Relaxed surfaces of La3Ni4P4 (Immm)

Miller indices refer to the conventional cell with roughly a = 4.0 Å, b = 4.1 Å, c = 23.2 Å. A slab's termination, or an adsorbate's site, needn't be the most stable one. Unless it was free, the lattice is the bulk crystal's, which may come from another functional.

A (017) slab (9 La, 12 Ni and 12 P atoms), relaxed in r2SCAN with the first 11 atoms held:
33
Lattice="3.9883 0 0 1.9941 18.5019 0 0 0 22.1184" pbc="T T F"
Ni 1.994 18.117 10.4
Ni 3.988 12.667 10.603
P 1.994 7.286 10.721
P 3.988 1.971 10.757
La 1.994 15.064 10.911
La 3.988 9.659 11.059
La 1.994 4.253 11.208
P 1.994 12.031 11.397
P 3.988 17.346 11.361
Ni 3.988 6.65 11.515
Ni 1.994 1.201 11.719
P 1.994 8.997 8.059
P 1.994 4.215 8.233
Ni 3.988 9.629 8.158
La 1.994 11.999 8.343
Ni 1.994 15.208 8.251
P 1.994 17.425 8.284
La 3.988 6.547 8.448
La 1.994 1.17 8.539
P 3.988 14.219 8.685
Ni 3.988 3.47 8.987
Ni 3.988 16.619 9.041
Ni 3.988 2.699 13.078
Ni 3.988 15.847 13.131
P 3.988 5.099 13.434
La 1.994 18.147 13.58
La 3.988 12.77 13.67
P 1.994 1.892 13.835
La 1.994 7.319 13.776
Ni 1.994 4.11 13.867
P 1.994 15.102 13.885
Ni 3.988 9.689 13.961
P 1.994 10.32 14.06

A (017) slab (9 La, 12 Ni and 12 P atoms), relaxed in r2SCAN with the first 17 atoms held:
33
Lattice="3.9883 0 0 1.9941 18.5019 0 0 0 22.1184" pbc="T T F"
P 1.994 8.997 6.809
Ni 3.988 9.629 6.908
P 1.994 4.215 6.983
Ni 1.994 15.208 7.001
P 1.994 17.425 7.034
La 1.994 11.999 7.093
La 3.988 6.547 7.198
La 1.994 1.17 7.289
P 3.988 14.219 7.435
Ni 3.988 3.47 7.737
Ni 3.988 16.619 7.791
Ni 1.994 18.117 9.15
Ni 3.988 12.667 9.353
P 3.988 1.971 9.507
P 1.994 7.286 9.471
La 1.994 15.064 9.661
La 3.988 9.659 9.809
La 1.994 4.289 9.938
P 1.994 12.015 10.042
P 3.988 17.39 10.11
Ni 1.994 1.128 10.311
Ni 3.988 6.635 10.389
Ni 3.988 2.747 11.83
Ni 3.988 15.862 11.869
P 3.988 5.103 12.211
La 1.994 18.162 12.304
La 3.988 12.774 12.398
P 1.994 1.899 12.458
La 1.994 7.331 12.548
Ni 1.994 4.12 12.617
P 1.994 15.101 12.621
Ni 3.988 9.706 12.7
P 1.994 10.344 12.797

A (017) slab with CO2H added as an adsorbate (1 C, 1 H, 18 La, 24 Ni, 2 O and 24 P atoms), relaxed in r2SCAN with the first 34 atoms held:
70
Lattice="7.9766 0 0 1.9941 18.5019 0 0 0 22.1184" pbc="T T F"
P 1.994 8.997 6.809
P 5.982 8.997 6.809
Ni 3.988 9.629 6.908
Ni 7.977 9.629 6.908
P 1.994 4.215 6.983
P 5.982 4.215 6.983
Ni 1.994 15.208 7.001
Ni 5.982 15.208 7.001
P 1.994 17.425 7.034
P 5.982 17.425 7.034
La 1.994 11.999 7.093
La 5.982 11.999 7.093
La 3.988 6.547 7.198
La 7.977 6.547 7.198
La 1.994 1.17 7.289
La 5.982 1.17 7.289
P 3.988 14.219 7.435
P 7.977 14.219 7.435
Ni 3.988 3.47 7.737
Ni 7.977 3.47 7.737
Ni 3.988 16.619 7.791
Ni 7.977 16.619 7.791
Ni 1.994 18.117 9.15
Ni 5.982 18.117 9.15
Ni 3.988 12.667 9.353
Ni 7.977 12.667 9.353
P 3.988 1.971 9.507
P 7.977 1.971 9.507
P 1.994 7.286 9.471
P 5.982 7.286 9.471
La 1.994 15.064 9.661
La 5.982 15.064 9.661
La 3.988 9.659 9.809
La 7.977 9.659 9.809
La 1.967 4.297 9.929
La 6.01 4.296 9.929
P 3.989 17.408 10.093
P 7.976 17.406 10.095
P 1.993 12.052 10.156
P 5.983 12.052 10.157
Ni 2.007 1.144 10.299
Ni 5.969 1.144 10.302
Ni 7.976 6.646 10.354
Ni 3.989 6.671 10.384
Ni 3.989 2.802 11.79
Ni 7.976 2.871 11.92
Ni 7.977 15.949 11.871
Ni 3.988 15.957 11.861
P 3.988 5.107 12.083
P 7.976 5.225 12.21
P 2.022 10.644 12.158
P 5.959 10.641 12.158
La 1.994 18.257 12.27
La 5.983 18.251 12.278
P 1.984 1.984 12.44
P 5.992 1.984 12.444
Ni 7.979 9.878 12.363
La 7.977 12.985 12.414
La 3.988 13.01 12.461
Ni 2.005 4.216 12.615
Ni 5.971 4.217 12.616
La 2.078 7.438 12.584
La 5.898 7.439 12.587
P 1.994 15.222 12.636
P 5.982 15.22 12.633
Ni 3.99 9.948 12.798
O 3.986 7.628 14.347
C 3.985 8.92 14.316
O 3.973 9.498 15.539
H 3.967 8.781 16.198

A (017) slab with CO2H added as an adsorbate (1 C, 1 H, 18 La, 24 Ni, 2 O and 24 P atoms), relaxed in r2SCAN with the first 34 atoms held:
70
Lattice="7.9766 0 0 1.9941 18.5019 0 0 0 22.1184" pbc="T T F"
P 1.994 8.997 6.809
P 5.982 8.997 6.809
Ni 3.988 9.629 6.908
Ni 7.977 9.629 6.908
P 1.994 4.215 6.983
P 5.982 4.215 6.983
Ni 1.994 15.208 7.001
Ni 5.982 15.208 7.001
P 1.994 17.425 7.034
P 5.982 17.425 7.034
La 1.994 11.999 7.093
La 5.982 11.999 7.093
La 3.988 6.547 7.198
La 7.977 6.547 7.198
La 1.994 1.17 7.289
La 5.982 1.17 7.289
P 3.988 14.219 7.435
P 7.977 14.219 7.435
Ni 3.988 3.47 7.737
Ni 7.977 3.47 7.737
Ni 3.988 16.619 7.791
Ni 7.977 16.619 7.791
Ni 1.994 18.117 9.15
Ni 5.982 18.117 9.15
Ni 3.988 12.667 9.353
Ni 7.977 12.667 9.353
P 3.988 1.971 9.507
P 7.977 1.971 9.507
P 1.994 7.286 9.471
P 5.982 7.286 9.471
La 1.994 15.064 9.661
La 5.982 15.064 9.661
La 3.988 9.659 9.809
La 7.977 9.659 9.809
La 1.991 4.3 9.936
La 5.982 4.298 9.935
P 3.988 17.407 10.091
P 7.976 17.406 10.095
P 1.998 12.043 10.167
P 5.981 12.042 10.164
Ni 1.996 1.142 10.296
Ni 5.982 1.145 10.299
Ni 7.974 6.639 10.337
Ni 3.987 6.667 10.367
Ni 3.986 2.849 11.86
Ni 7.973 2.858 11.875
Ni 3.989 15.957 11.863
Ni 7.978 15.952 11.872
P 3.986 5.192 12.166
P 7.973 5.203 12.182
P 2.047 10.649 12.183
P 5.936 10.641 12.19
La 1.993 18.263 12.27
La 5.981 18.262 12.271
P 1.99 1.995 12.436
P 5.982 1.998 12.439
Ni 7.981 9.955 12.373
La 7.978 12.997 12.424
La 5.984 7.472 12.541
La 3.991 12.99 12.467
Ni 1.996 4.228 12.616
Ni 5.975 4.233 12.621
La 1.981 7.471 12.602
P 1.998 15.222 12.634
P 5.981 15.223 12.635
Ni 3.998 9.817 12.752
C 3.904 8.717 14.263
O 2.903 8.175 14.792
O 5.107 8.4 14.935
H 4.862 7.864 15.71

A (017) slab (18 La, 24 Ni and 24 P atoms), relaxed in r2SCAN with the first 34 atoms held:
66
Lattice="7.9766 0 0 1.9941 18.5019 0 0 0 22.1184" pbc="T T F"
P 1.994 8.997 6.809
P 5.982 8.997 6.809
Ni 3.988 9.629 6.908
Ni 7.977 9.629 6.908
P 1.994 4.215 6.983
P 5.982 4.215 6.983
Ni 1.994 15.208 7.001
Ni 5.982 15.208 7.001
P 1.994 17.425 7.034
P 5.982 17.425 7.034
La 1.994 11.999 7.093
La 5.982 11.999 7.093
La 3.988 6.547 7.198
La 7.977 6.547 7.198
La 1.994 1.17 7.289
La 5.982 1.17 7.289
P 3.988 14.219 7.435
P 7.977 14.219 7.435
Ni 3.988 3.47 7.737
Ni 7.977 3.47 7.737
Ni 3.988 16.619 7.791
Ni 7.977 16.619 7.791
Ni 1.994 18.117 9.15
Ni 5.982 18.117 9.15
Ni 3.988 12.667 9.353
Ni 7.977 12.667 9.353
P 3.988 1.971 9.507
P 7.977 1.971 9.507
P 1.994 7.286 9.471
P 5.982 7.286 9.471
La 1.994 15.064 9.661
La 5.982 15.064 9.661
La 3.988 9.659 9.809
La 7.977 9.659 9.809
La 1.994 4.287 9.936
La 5.982 4.287 9.936
P 1.994 12.009 10.039
P 5.982 12.009 10.039
P 3.988 17.389 10.111
P 7.977 17.389 10.111
Ni 1.994 1.126 10.307
Ni 5.983 1.126 10.307
Ni 3.988 6.636 10.388
Ni 7.977 6.636 10.388
Ni 3.989 2.75 11.835
Ni 7.977 2.749 11.834
Ni 3.988 15.862 11.869
Ni 7.976 15.862 11.869
P 3.989 5.102 12.209
P 7.977 5.103 12.209
La 1.994 18.162 12.302
La 5.983 18.162 12.302
La 3.988 12.776 12.397
La 7.976 12.776 12.398
P 1.995 1.899 12.457
P 5.983 1.899 12.457
La 1.996 7.329 12.549
La 5.984 7.329 12.548
Ni 1.995 4.12 12.617
Ni 5.983 4.12 12.617
P 1.993 15.099 12.619
P 5.982 15.099 12.619
Ni 3.99 9.707 12.702
Ni 7.979 9.709 12.7
P 1.997 10.343 12.798
P 5.984 10.344 12.798

A (017) slab with CO2H added as an adsorbate (1 C, 1 H, 18 La, 24 Ni, 2 O and 24 P atoms), relaxed in r2SCAN with the first 34 atoms held:
70
Lattice="7.9766 0 0 1.9941 18.5019 0 0 0 22.1184" pbc="T T F"
P 1.994 8.997 6.809
P 5.982 8.997 6.809
Ni 3.988 9.629 6.908
Ni 7.977 9.629 6.908
P 1.994 4.215 6.983
P 5.982 4.215 6.983
Ni 1.994 15.208 7.001
Ni 5.982 15.208 7.001
P 1.994 17.425 7.034
P 5.982 17.425 7.034
La 1.994 11.999 7.093
La 5.982 11.999 7.093
La 3.988 6.547 7.198
La 7.977 6.547 7.198
La 1.994 1.17 7.289
La 5.982 1.17 7.289
P 3.988 14.219 7.435
P 7.977 14.219 7.435
Ni 3.988 3.47 7.737
Ni 7.977 3.47 7.737
Ni 3.988 16.619 7.791
Ni 7.977 16.619 7.791
Ni 1.994 18.117 9.15
Ni 5.982 18.117 9.15
Ni 3.988 12.667 9.353
Ni 7.977 12.667 9.353
P 3.988 1.971 9.507
P 7.977 1.971 9.507
P 1.994 7.286 9.471
P 5.982 7.286 9.471
La 1.994 15.064 9.661
La 5.982 15.064 9.661
La 3.988 9.659 9.809
La 7.977 9.659 9.809
La 1.986 4.302 9.926
La 5.991 4.302 9.926
P 1.996 12.036 10.061
P 5.981 12.037 10.06
P 3.988 17.398 10.106
P 7.976 17.397 10.106
Ni 1.998 1.135 10.306
Ni 5.979 1.135 10.306
Ni 7.976 6.637 10.346
Ni 3.988 6.655 10.373
Ni 3.988 2.773 11.807
Ni 7.977 2.788 11.837
Ni 3.988 15.897 11.869
Ni 7.977 15.897 11.869
P 3.988 5.109 12.108
P 7.977 5.153 12.153
La 1.994 18.201 12.294
La 5.982 18.198 12.296
P 1.992 1.934 12.448
P 5.984 1.933 12.448
La 3.988 12.854 12.408
La 7.975 12.855 12.41
Ni 1.996 4.155 12.599
Ni 5.981 4.154 12.598
Ni 3.99 9.817 12.582
Ni 7.979 9.763 12.607
P 1.983 10.454 12.613
P 5.998 10.451 12.621
P 1.994 15.148 12.625
P 5.982 15.148 12.624
La 2.024 7.377 12.727
La 5.953 7.375 12.731
O 2.875 7.256 14.981
O 5.108 7.25 14.987
C 3.99 7.188 15.555
H 3.987 7.068 16.65

A (017) slab with CO2H added as an adsorbate (1 C, 1 H, 18 La, 24 Ni, 2 O and 24 P atoms), relaxed in r2SCAN with the first 34 atoms held:
70
Lattice="7.9766 0 0 1.9941 18.5019 0 0 0 22.1184" pbc="T T F"
P 1.994 8.997 6.809
P 5.982 8.997 6.809
Ni 3.988 9.629 6.908
Ni 7.977 9.629 6.908
P 1.994 4.215 6.983
P 5.982 4.215 6.983
Ni 1.994 15.208 7.001
Ni 5.982 15.208 7.001
P 1.994 17.425 7.034
P 5.982 17.425 7.034
La 1.994 11.999 7.093
La 5.982 11.999 7.093
La 3.988 6.547 7.198
La 7.977 6.547 7.198
La 1.994 1.17 7.289
La 5.982 1.17 7.289
P 3.988 14.219 7.435
P 7.977 14.219 7.435
Ni 3.988 3.47 7.737
Ni 7.977 3.47 7.737
Ni 3.988 16.619 7.791
Ni 7.977 16.619 7.791
Ni 1.994 18.117 9.15
Ni 5.982 18.117 9.15
Ni 3.988 12.667 9.353
Ni 7.977 12.667 9.353
P 3.988 1.971 9.507
P 7.977 1.971 9.507
P 1.994 7.286 9.471
P 5.982 7.286 9.471
La 1.994 15.064 9.661
La 5.982 15.064 9.661
La 3.988 9.659 9.809
La 7.977 9.659 9.809
La 1.978 4.301 9.928
La 5.998 4.301 9.923
P 5.98 12.019 10.125
P 1.995 12.058 10.072
P 3.989 17.401 10.103
P 7.974 17.401 10.104
Ni 2.002 1.138 10.304
Ni 5.975 1.139 10.307
Ni 7.986 6.649 10.353
Ni 3.985 6.66 10.377
Ni 3.989 2.785 11.801
Ni 7.975 2.818 11.858
Ni 3.988 15.914 11.868
Ni 7.967 15.913 11.87
P 3.987 5.104 12.094
P 7.975 5.185 12.165
P 5.978 10.579 12.182
La 1.993 18.227 12.288
La 5.982 18.209 12.294
P 1.99 1.95 12.444
P 5.984 1.955 12.447
La 3.923 12.893 12.419
La 8.027 12.892 12.423
Ni 7.94 9.811 12.539
Ni 3.972 9.913 12.546
Ni 1.995 4.172 12.607
Ni 5.979 4.184 12.601
La 5.924 7.43 12.61
P 1.988 15.195 12.634
P 5.976 15.15 12.621
La 2.049 7.388 12.769
P 1.945 10.442 12.896
O 4.361 7.6 14.465
O 2.336 7.131 15.243
C 3.55 7.348 15.416
H 3.961 7.332 16.436

A (017) slab (18 La, 24 Ni and 24 P atoms), relaxed in r2SCAN with the first 34 atoms held:
66
Lattice="7.9766 0 0 1.9941 18.5019 0 0 0 22.1184" pbc="T T F"
P 1.994 8.997 6.809
P 5.982 8.997 6.809
Ni 3.988 9.629 6.908
Ni 7.977 9.629 6.908
P 1.994 4.215 6.983
P 5.982 4.215 6.983
Ni 1.994 15.208 7.001
Ni 5.982 15.208 7.001
P 1.994 17.425 7.034
P 5.982 17.425 7.034
La 1.994 11.999 7.093
La 5.982 11.999 7.093
La 3.988 6.547 7.198
La 7.977 6.547 7.198
La 1.994 1.17 7.289
La 5.982 1.17 7.289
P 3.988 14.219 7.435
P 7.977 14.219 7.435
Ni 3.988 3.47 7.737
Ni 7.977 3.47 7.737
Ni 3.988 16.619 7.791
Ni 7.977 16.619 7.791
Ni 1.994 18.117 9.15
Ni 5.982 18.117 9.15
Ni 3.988 12.667 9.353
Ni 7.977 12.667 9.353
P 3.988 1.971 9.507
P 7.977 1.971 9.507
P 1.994 7.286 9.471
P 5.982 7.286 9.471
La 1.994 15.064 9.661
La 5.982 15.064 9.661
La 3.988 9.659 9.809
La 7.977 9.659 9.809
La 1.993 4.29 9.938
La 5.984 4.292 9.935
P 1.994 12.037 10.068
P 5.982 12.018 10.103
P 3.989 17.393 10.107
P 7.975 17.394 10.107
Ni 1.997 1.13 10.301
Ni 5.979 1.132 10.304
Ni 3.987 6.652 10.389
Ni 7.978 6.653 10.39
Ni 3.989 2.785 11.847
Ni 7.975 2.789 11.851
Ni 3.992 15.888 11.87
Ni 7.971 15.889 11.87
P 3.994 5.14 12.211
P 7.971 5.139 12.211
P 5.982 10.513 12.254
La 1.994 18.204 12.289
La 5.982 18.188 12.292
La 3.924 12.843 12.413
La 8.037 12.845 12.415
P 1.996 1.931 12.45
P 5.981 1.935 12.45
La 5.983 7.403 12.496
Ni 1.996 4.156 12.615
Ni 5.981 4.164 12.618
La 1.994 7.342 12.564
Ni 3.993 9.798 12.601
Ni 7.966 9.791 12.597
P 5.981 15.114 12.619
P 1.993 15.161 12.632
P 1.99 10.316 13.06

A (017) slab (18 La, 24 Ni and 24 P atoms), relaxed in HSE06+D4 with the first 34 atoms held:
66
Lattice="7.9766 0 0 1.9941 18.5019 0 0 0 22.1184" pbc="T T F"
P 1.994 8.997 6.809
P 5.982 8.997 6.809
Ni 3.988 9.629 6.908
Ni 7.977 9.629 6.908
P 1.994 4.215 6.983
P 5.982 4.215 6.983
Ni 1.994 15.208 7.001
Ni 5.982 15.208 7.001
P 1.994 17.425 7.034
P 5.982 17.425 7.034
La 1.994 11.999 7.093
La 5.982 11.999 7.093
La 3.988 6.547 7.198
La 7.977 6.547 7.198
La 1.994 1.17 7.289
La 5.982 1.17 7.289
P 3.988 14.219 7.435
P 7.977 14.219 7.435
Ni 3.988 3.47 7.737
Ni 7.977 3.47 7.737
Ni 3.988 16.619 7.791
Ni 7.977 16.619 7.791
Ni 1.994 18.117 9.15
Ni 5.982 18.117 9.15
Ni 3.988 12.667 9.353
Ni 7.977 12.667 9.353
P 3.988 1.971 9.507
P 7.977 1.971 9.507
P 1.994 7.286 9.471
P 5.982 7.286 9.471
La 1.994 15.064 9.661
La 5.982 15.064 9.661
La 3.988 9.659 9.809
La 7.977 9.659 9.809
La 1.994 4.286 9.917
La 5.982 4.286 9.917
P 3.988 17.426 10.017
P 7.976 17.426 10.017
Ni 1.994 1.155 10.24
Ni 5.982 1.155 10.24
P 1.994 12.03 10.157
P 5.983 12.03 10.157
Ni 3.988 6.643 10.322
Ni 7.977 6.643 10.322
Ni 3.988 2.832 11.789
Ni 7.977 2.832 11.789
Ni 3.989 15.963 11.788
Ni 7.977 15.963 11.788
P 3.988 5.211 12.173
P 7.976 5.211 12.173
P 1.994 10.659 12.174
P 5.982 10.659 12.174
La 1.994 18.272 12.18
La 5.983 18.272 12.18
P 1.994 2 12.356
P 5.982 2 12.356
La 1.994 7.407 12.406
La 5.983 7.407 12.406
Ni 3.988 9.936 12.421
Ni 7.976 9.936 12.421
La 3.989 13.022 12.387
La 7.977 13.022 12.387
Ni 1.994 4.226 12.571
Ni 5.982 4.226 12.571
P 1.995 15.231 12.571
P 5.983 15.231 12.571

A (017) slab with CO2H added as an adsorbate (1 C, 1 H, 18 La, 24 Ni, 2 O and 24 P atoms), relaxed in HSE06+D4 with the first 34 atoms held:
70
Lattice="7.9766 0 0 1.9941 18.5019 0 0 0 22.1184" pbc="T T F"
P 1.994 8.997 6.809
P 5.982 8.997 6.809
Ni 3.988 9.629 6.908
Ni 7.977 9.629 6.908
P 1.994 4.215 6.983
P 5.982 4.215 6.983
Ni 1.994 15.208 7.001
Ni 5.982 15.208 7.001
P 1.994 17.425 7.034
P 5.982 17.425 7.034
La 1.994 11.999 7.093
La 5.982 11.999 7.093
La 3.988 6.547 7.198
La 7.977 6.547 7.198
La 1.994 1.17 7.289
La 5.982 1.17 7.289
P 3.988 14.219 7.435
P 7.977 14.219 7.435
Ni 3.988 3.47 7.737
Ni 7.977 3.47 7.737
Ni 3.988 16.619 7.791
Ni 7.977 16.619 7.791
Ni 1.994 18.117 9.15
Ni 5.982 18.117 9.15
Ni 3.988 12.667 9.353
Ni 7.977 12.667 9.353
P 3.988 1.971 9.507
P 7.977 1.971 9.507
P 1.994 7.286 9.471
P 5.982 7.286 9.471
La 1.994 15.064 9.661
La 5.982 15.064 9.661
La 3.988 9.659 9.809
La 7.977 9.659 9.809
La 1.963 4.285 9.898
La 6.014 4.285 9.898
P 3.992 17.429 10.018
P 7.972 17.426 10.02
P 1.992 12.034 10.138
P 5.984 12.034 10.14
Ni 2.007 1.159 10.249
Ni 5.969 1.16 10.253
Ni 7.977 6.647 10.302
Ni 3.989 6.667 10.309
Ni 3.989 2.798 11.715
Ni 7.976 2.865 11.836
Ni 3.988 15.969 11.788
Ni 7.977 15.958 11.8
P 3.989 5.111 12.001
P 5.942 10.644 12.055
P 2.042 10.651 12.057
P 7.977 5.245 12.151
La 1.993 18.271 12.171
La 5.984 18.272 12.182
P 1.977 2.006 12.358
P 6 2.006 12.363
Ni 7.982 9.973 12.361
La 3.989 13.023 12.4
La 7.977 13.013 12.354
La 2.078 7.422 12.507
La 5.899 7.42 12.513
Ni 2.005 4.234 12.56
Ni 5.972 4.234 12.56
P 1.996 15.214 12.568
P 5.981 15.216 12.566
Ni 3.991 9.952 12.746
O 3.983 7.609 14.246
C 3.995 8.894 14.237
O 4.012 9.444 15.459
H 4.03 8.721 16.107

A (017) slab (12 La, 16 Ni and 16 P atoms), relaxed in r2SCAN:
44
Lattice="3.9883 0 0 1.9941 18.5019 0 0 0 24.6979" pbc="T T F"
P 1.994 9.068 8.076
La 1.994 12.076 8.141
Ni 1.994 15.336 8.118
P 1.994 4.357 8.244
Ni 3.988 9.688 8.17
P 1.994 17.558 8.322
La 1.994 1.301 8.542
La 3.988 6.633 8.514
P 3.988 14.352 8.507
Ni 3.988 16.694 8.901
Ni 3.988 3.579 8.984
Ni 3.988 12.806 10.256
Ni 1.994 18.317 10.459
P 3.988 2.051 10.737
La 1.994 15.159 10.8
P 1.994 7.307 10.888
La 3.988 9.744 11.1
P 1.994 12.174 11.073
La 1.994 4.316 11.204
P 3.988 17.469 11.271
Ni 1.994 1.28 11.714
Ni 3.988 6.637 11.652
Ni 3.988 2.755 12.984
Ni 3.988 15.9 13.046
P 3.988 5.068 13.426
La 1.994 18.221 13.494
P 1.994 10.363 13.625
La 3.988 12.793 13.598
P 1.994 15.23 13.81
La 1.994 7.378 13.898
P 1.994 1.984 13.961
Ni 1.994 4.22 14.239
Ni 3.988 9.731 14.442
Ni 1.994 0.456 15.714
Ni 3.988 5.842 15.797
La 3.988 2.734 16.156
P 3.988 8.185 16.191
La 3.988 15.904 16.184
P 1.994 4.978 16.376
Ni 3.988 12.849 16.528
P 1.994 18.18 16.454
Ni 1.994 7.201 16.58
La 1.994 10.461 16.557
P 1.994 13.469 16.622

A (015) slab (12 La, 16 Ni and 16 P atoms), relaxed in r2SCAN:
44
Lattice="3.9883 0 0 1.9941 15.4985 0 0 0 28.0328" pbc="T T F"
P 3.988 3.488 8.128
La 1.994 5.832 8.633
P 1.994 8.858 8.763
Ni 1.994 3.02 8.939
La 3.988 11.043 9.288
Ni 3.988 7.977 9.38
P 1.994 13.466 9.39
Ni 3.988 14.089 9.563
La 3.988 0.944 9.961
Ni 3.988 4.053 10.339
P 3.988 6.239 10.911
P 1.994 3.068 11.133
La 1.994 8.398 11.715
Ni 1.994 5.328 11.752
P 1.994 11.408 11.753
Ni 3.988 10.633 12.394
La 3.988 13.702 12.373
Ni 1.994 1.242 12.473
P 3.988 0.497 13.161
Ni 3.988 6.647 13.199
La 3.988 3.561 13.33
P 3.988 8.895 13.978
P 1.994 5.806 14.054
La 1.994 11.139 14.703
Ni 1.994 8.054 14.834
P 1.994 14.203 14.872
Ni 1.994 4.067 15.639
Ni 3.988 13.458 15.559
La 1.994 0.998 15.66
P 3.988 3.292 16.28
La 3.988 6.303 16.318
Ni 3.988 9.373 16.281
P 3.988 11.632 16.9
P 1.994 8.461 17.122
Ni 1.994 10.647 17.694
La 1.994 13.756 18.071
Ni 1.994 0.612 18.47
P 3.988 1.235 18.643
La 1.994 3.657 18.745
Ni 1.994 6.723 18.653
Ni 3.988 11.68 19.094
P 3.988 5.842 19.269
La 3.988 8.869 19.4
P 1.994 11.212 19.905

A (001) slab (6 La, 8 Ni and 8 P atoms), relaxed in r2SCAN with the first 8 atoms held:
22
Lattice="3.9883 0 0 0 8.2509 0 0 0 27.2086" pbc="T T F"
P 0 2.063 12.391
P 0 6.188 12.391
Ni 0 0 13.585
Ni 1.994 2.063 13.623
Ni 0 4.125 13.585
Ni 1.994 6.188 13.623
P 1.994 0 14.818
P 1.994 4.125 14.818
La 0 0.006 7.983
P 1.994 1.898 9.049
P 1.994 6.373 9.028
Ni 0 2.019 10.088
Ni 0 6.239 10.082
La 1.994 4.143 11.125
La 1.994 8.247 11.36
La 0 6.192 15.849
La 0 2.045 16.083
Ni 1.994 4.17 17.121
Ni 1.994 8.2 17.126
P 0 4.29 18.159
P 0 8.066 18.18
La 1.994 6.182 19.225

A (013) slab (9 La, 12 Ni and 12 P atoms), relaxed in r2SCAN:
33
Lattice="3.9883 0 0 1.9941 13.1197 0 0 0 26.8932" pbc="T T F"
La 3.988 9.941 8.128
P 3.988 12.958 8.63
Ni 1.994 11.932 8.983
Ni 1.994 8.04 9.364
P 3.988 6.979 9.531
La 3.988 1.883 9.631
P 1.994 10.047 10.299
Ni 3.988 4.935 10.544
P 1.994 3.97 10.799
Ni 3.988 8.974 10.828
La 3.988 12.024 11.462
La 1.994 6.872 11.893
P 1.994 1.92 12.088
Ni 3.988 0.978 12.555
Ni 1.994 9.987 12.601
P 3.988 8.842 13.158
La 3.988 3.892 13.447
P 1.994 12.061 13.735
Ni 3.988 6.805 14.338
Ni 3.988 10.917 14.293
P 1.994 5.863 14.805
La 1.994 0.911 15
La 1.994 8.88 15.431
P 1.994 3.813 16.094
Ni 1.994 11.929 16.066
Ni 3.988 2.848 16.349
P 3.988 10.856 16.594
La 3.988 5.901 17.262
P 3.988 0.804 17.362
Ni 3.988 12.863 17.529
Ni 3.988 8.971 17.911
P 1.994 7.945 18.263
La 1.994 10.962 18.765

A (114) slab (12 La, 16 Ni and 16 P atoms), relaxed in r2SCAN:
44
Lattice="5.7381 0 0 2.6751 12.912 0 0 0 24.8384" pbc="T T F"
P 7.13 6.87 8.043
P 2.769 10.501 8.073
La 4.24 7.819 8.236
La 5.58 11.557 8.465
Ni 1.426 1.377 8.66
La 4.39 2.617 8.826
Ni 7.084 8.981 8.839
P 2.659 12.662 8.935
Ni 6.001 5.188 8.966
Ni 2.71 5.258 8.953
P 1.539 3.423 9.472
P 4.367 5.628 10.406
P 5.677 9.252 10.535
Ni 4.357 0.087 10.682
La 1.499 6.678 11.082
La 2.818 10.342 11.116
Ni 3.051 3.896 11.18
Ni 5.77 3.898 11.204
La 1.541 1.139 11.369
Ni 4.34 7.715 11.41
P 5.668 11.416 11.569
P 4.412 2.155 11.826
P 1.617 4.39 13.012
P 3.037 8.041 13.27
Ni 4.364 11.741 13.428
La 4.488 5.406 13.47
Ni 5.997 2.646 13.635
Ni 2.978 2.649 13.658
La 5.886 9.114 13.723
La 7.205 12.778 13.756
Ni 1.672 6.457 14.156
P 3.027 10.204 14.303
P 1.662 0.916 14.432
P 4.49 3.121 15.367
Ni 3.32 1.286 15.885
Ni 5.767 1.357 15.872
P 6.045 6.794 15.904
La 1.639 3.927 16.012
Ni 7.358 10.475 16
Ni 4.603 5.167 16.179
La 3.124 7.899 16.373
La 4.464 11.638 16.603
P 5.935 8.955 16.765
P 7.312 12.586 16.795
